Relaxed structures from a DFT study of the reaction O-H* + TiCl4 → O-TiCl3* + HCl (first ligand exchange) on hydroxylated α-Al2O3(0001), with 15.3 bridging OH per nm²

They can include metastable forms and reference structures, such as a clean host or a free molecule. Learned potentials proposed many of the starting structures, and made any amorphous part.

A slab (Al49Cl3H20O84Ti), relaxed in r2SCAN+rVV10 with the first 35 atoms held:
157
Lattice="12.5758 0 0 -6.2879 10.891 0 0 0 25" pbc="T T F"
Al 0.001 0 6
Al 8.085 1.556 6
Al 3.594 3.112 6
Al -0.897 4.668 6
Al 7.187 6.224 6
Al 2.696 7.78 6
Al -1.796 9.335 6
O 11.002 0.59 6.137
O 1.299 1.069 6.137
O 3.871 1.453 6.137
O 6.511 2.146 6.137
O 9.383 2.625 6.137
O -0.621 3.009 6.137
O 2.019 3.702 6.137
O 4.892 4.181 6.137
O 7.464 4.565 6.137
O -2.472 5.258 6.137
O 0.401 5.737 6.137
O 2.972 6.121 6.137
O 5.612 6.814 6.137
O -4.091 7.293 6.137
O -1.519 7.677 6.137
O 1.121 8.369 6.137
O 3.994 8.848 6.137
O 6.565 9.233 6.137
O -3.37 9.925 6.137
O -0.498 10.404 6.137
O 2.074 10.788 6.137
Al 5.39 1.038 7.002
Al 0.899 2.594 7.002
Al 8.984 4.149 7.002
Al 4.492 5.705 7.002
Al 0.001 7.261 7.002
Al -4.49 8.817 7.002
Al 3.594 10.373 7.002
Al 2.694 0.517 7.281
Al 10.779 2.074 7.282
Al 6.291 3.63 7.281
Al 1.795 5.187 7.278
Al -2.696 6.742 7.281
Al 5.393 8.3 7.281
Al 0.899 9.857 7.281
O 4.279 0.066 8.284
O 6.789 0.558 8.282
O 9.598 0.934 8.279
O -0.215 1.625 8.284
O 2.298 2.116 8.275
O 5.109 2.49 8.279
O 7.869 3.174 8.283
O 10.383 3.665 8.28
O 0.611 4.049 8.283
O 3.377 4.733 8.278
O 5.888 5.223 8.278
O 8.699 5.596 8.278
O -1.115 6.291 8.281
O 1.398 6.786 8.279
O 4.207 7.155 8.274
O 6.971 7.845 8.275
O -3.091 8.337 8.276
O -0.284 8.714 8.283
O 2.477 9.403 8.279
O 4.994 9.898 8.277
O -4.773 10.268 8.275
Al 3.599 3.107 9.136
Al 2.699 7.786 9.142
Al 8.089 1.555 9.158
Al -0.911 4.665 9.156
Al 7.188 6.222 9.152
Al -1.803 9.336 9.154
Al -6.282 10.889 9.158
Al 5.392 1.032 9.619
Al 0.891 2.582 9.611
Al 8.975 4.145 9.622
Al 4.504 5.707 9.604
Al -0.012 7.281 9.601
Al -4.494 8.816 9.611
Al 3.602 10.382 9.615
O 2.97 6.343 10.447
O 5.802 6.706 10.449
O 3.82 8.741 10.45
O 8.366 0.125 10.462
O 11.191 0.487 10.471
O 1.117 0.956 10.458
O 3.864 1.673 10.458
O 6.69 2.031 10.477
O 9.202 2.521 10.478
O -0.597 3.245 10.492
O 2.199 3.603 10.451
O 4.687 4.078 10.479
O 7.447 4.781 10.464
O -2.282 5.133 10.463
O 0.204 5.654 10.462
O 8.294 7.179 10.451
O -1.524 7.897 10.468
O 1.308 8.25 10.48
O 6.569 9.458 10.461
O -3.181 9.811 10.461
O -0.673 10.287 10.48
Al 1.78 5.206 11.259
Al 2.697 0.502 11.406
Al 10.792 2.08 11.417
Al 6.283 3.626 11.413
Al -2.726 6.722 11.374
Al 5.416 8.303 11.402
Al 0.923 9.857 11.383
Al 12.559 0.017 11.733
Al 8.066 1.58 11.735
Al 3.568 3.107 11.697
Al 7.143 6.236 11.726
Al 2.746 7.817 11.715
Al -1.811 9.336 11.723
Al -0.886 4.694 11.753
O 2.412 2.014 12.539
O 8.672 5.741 12.55
O 4.257 7.322 12.515
O 6.937 0.425 12.608
O 9.605 1.113 12.582
O -0.413 1.535 12.632
O 5.084 2.671 12.578
O 7.643 3.094 12.633
O -1.993 3.559 12.632
O 3.131 4.682 12.621
O 5.987 5.12 12.587
O -1.416 6.189 12.6
O 6.779 7.767 12.614
O -2.969 8.223 12.578
H 7.54 8.37 12.641
O -0.261 8.806 12.613
O 2.281 9.321 12.604
O 5.132 9.784 12.589
O -4.764 10.439 12.573
O -2.211 10.853 12.623
H 4.809 0.597 12.675
H 0.357 2.122 12.692
H 8.375 3.732 12.674
O 0.69 4.403 12.68
H 3.915 5.269 12.697
O 1.64 6.69 12.667
H 3.03 9.938 12.668
H 0.84 7.234 12.767
H -0.851 6.916 12.864
H 7.312 0.172 13.456
H 9.775 1.343 13.495
H 2.529 1.91 13.489
H 5.234 2.858 13.505
H -1.635 3.316 13.491
H 6.247 4.919 13.489
H 8.892 5.918 13.464
H 4.346 7.29 13.474
H -2.739 8.002 13.482
H -0.146 9.162 13.499
H 5.416 9.5 13.46
H -4.596 10.664 13.489
Ti 1.651 5.034 14.112
Cl 3.47 6.05 15.21
Cl 1.769 3.126 15.336
Cl 0.083 6.124 15.3

A slab (Al49Cl3H20O84Ti), relaxed in r2SCAN+rVV10 with the first 35 atoms held:
157
Lattice="12.5758 0 0 -6.2879 10.891 0 0 0 25" pbc="T T F"
Al 0.001 0 6
Al 8.085 1.556 6
Al 3.594 3.112 6
Al -0.897 4.668 6
Al 7.187 6.224 6
Al 2.696 7.78 6
Al -1.796 9.335 6
O 11.002 0.59 6.137
O 1.299 1.069 6.137
O 3.871 1.453 6.137
O 6.511 2.146 6.137
O 9.383 2.625 6.137
O -0.621 3.009 6.137
O 2.019 3.702 6.137
O 4.892 4.181 6.137
O 7.464 4.565 6.137
O -2.472 5.258 6.137
O 0.401 5.737 6.137
O 2.972 6.121 6.137
O 5.612 6.814 6.137
O -4.091 7.293 6.137
O -1.519 7.677 6.137
O 1.121 8.369 6.137
O 3.994 8.848 6.137
O 6.565 9.233 6.137
O -3.37 9.925 6.137
O -0.498 10.404 6.137
O 2.074 10.788 6.137
Al 5.39 1.038 7.002
Al 0.899 2.594 7.002
Al 8.984 4.149 7.002
Al 4.492 5.705 7.002
Al 0.001 7.261 7.002
Al -4.49 8.817 7.002
Al 3.594 10.373 7.002
Al 2.695 0.518 7.284
Al 10.78 2.072 7.281
Al 6.291 3.63 7.281
Al 1.798 5.187 7.28
Al -2.696 6.743 7.277
Al 5.39 8.299 7.283
Al 0.901 9.856 7.279
O 4.277 0.07 8.281
O 6.789 0.559 8.276
O 9.6 0.932 8.277
O -0.213 1.622 8.281
O 2.297 2.125 8.294
O 5.11 2.494 8.286
O 7.87 3.174 8.279
O 10.381 3.668 8.273
O 0.621 4.045 8.289
O 3.377 4.725 8.291
O 5.885 5.219 8.284
O 8.697 5.598 8.273
O -1.119 6.291 8.269
O 1.401 6.781 8.277
O 4.203 7.149 8.282
O 6.971 7.844 8.275
O -3.091 8.341 8.273
O -0.285 8.714 8.276
O 2.479 9.401 8.275
O 4.993 9.894 8.277
O -4.773 10.271 8.277
Al -0.909 4.668 9.137
Al 7.187 6.222 9.146
Al -1.799 9.339 9.149
Al 8.09 1.55 9.153
Al 3.605 3.108 9.159
Al 2.694 7.785 9.153
Al -6.286 10.889 9.159
Al 5.397 1.036 9.617
Al 0.895 2.59 9.62
Al 8.974 4.142 9.61
Al 4.494 5.703 9.618
Al -0.008 7.281 9.594
Al -4.493 8.818 9.609
Al 3.597 10.368 9.615
O 0.175 5.639 10.425
O 8.312 7.183 10.448
O 8.365 0.115 10.461
O 11.19 0.475 10.467
O 1.116 0.965 10.469
O 3.865 1.678 10.459
O 6.704 2.035 10.464
O 9.202 2.515 10.465
O -0.624 3.233 10.461
O 2.215 3.616 10.532
O 4.685 4.083 10.52
O 7.463 4.786 10.458
O -2.297 5.14 10.459
O 2.965 6.301 10.478
O 5.805 6.703 10.455
O -1.519 7.9 10.457
O 1.316 8.244 10.456
O 3.81 8.729 10.452
O 6.568 9.459 10.458
O -3.181 9.811 10.459
O -0.674 10.294 10.466
Al 1.701 5.215 11.3
Al 2.696 0.502 11.39
Al 10.782 2.062 11.393
Al 6.308 3.638 11.406
Al -2.691 6.741 11.382
Al 5.405 8.3 11.403
Al 0.921 9.833 11.386
Al 12.554 0.008 11.741
Al 8.067 1.57 11.724
Al 3.596 3.096 11.744
Al -0.949 4.675 11.71
Al 7.192 6.254 11.708
Al 2.731 7.775 11.736
Al -1.805 9.347 11.716
O 5.153 2.637 12.54
O 0.622 4.238 12.541
O 1.603 6.612 12.538
O 6.948 0.428 12.614
H 4.835 0.578 12.64
O 9.606 1.097 12.567
O -0.42 1.54 12.627
O 2.449 1.977 12.596
O 7.664 3.094 12.627
O -2.046 3.549 12.614
O 6.036 5.146 12.571
O 8.72 5.761 12.557
O -1.314 6.207 12.608
H -0.591 6.856 12.609
O 4.261 7.371 12.592
O 6.801 7.773 12.596
O -2.937 8.221 12.594
H 7.547 8.393 12.628
O -0.265 8.856 12.568
O 2.282 9.292 12.616
O 5.122 9.776 12.584
O -4.76 10.427 12.562
O -2.21 10.863 12.618
H 0.338 2.146 12.654
H 8.415 3.709 12.673
H 4.552 6.453 12.683
H 3.046 9.892 12.668
O 3.27 4.492 13.038
H 7.349 0.147 13.441
H 0.691 4.552 13.447
H -2.585 7.953 13.446
H 5.355 9.414 13.443
H 9.779 1.327 13.48
H 2.78 1.703 13.457
H 5.407 2.608 13.461
H -1.664 3.274 13.451
H 6.299 4.947 13.472
H 8.868 6.006 13.47
H 1.56 6.525 13.491
H -0.117 9.144 13.47
H -4.588 10.623 13.483
Ti 3.368 4.554 14.737
Cl 1.418 5.334 15.535
Cl 5.011 5.819 15.507
Cl 3.709 2.504 15.553
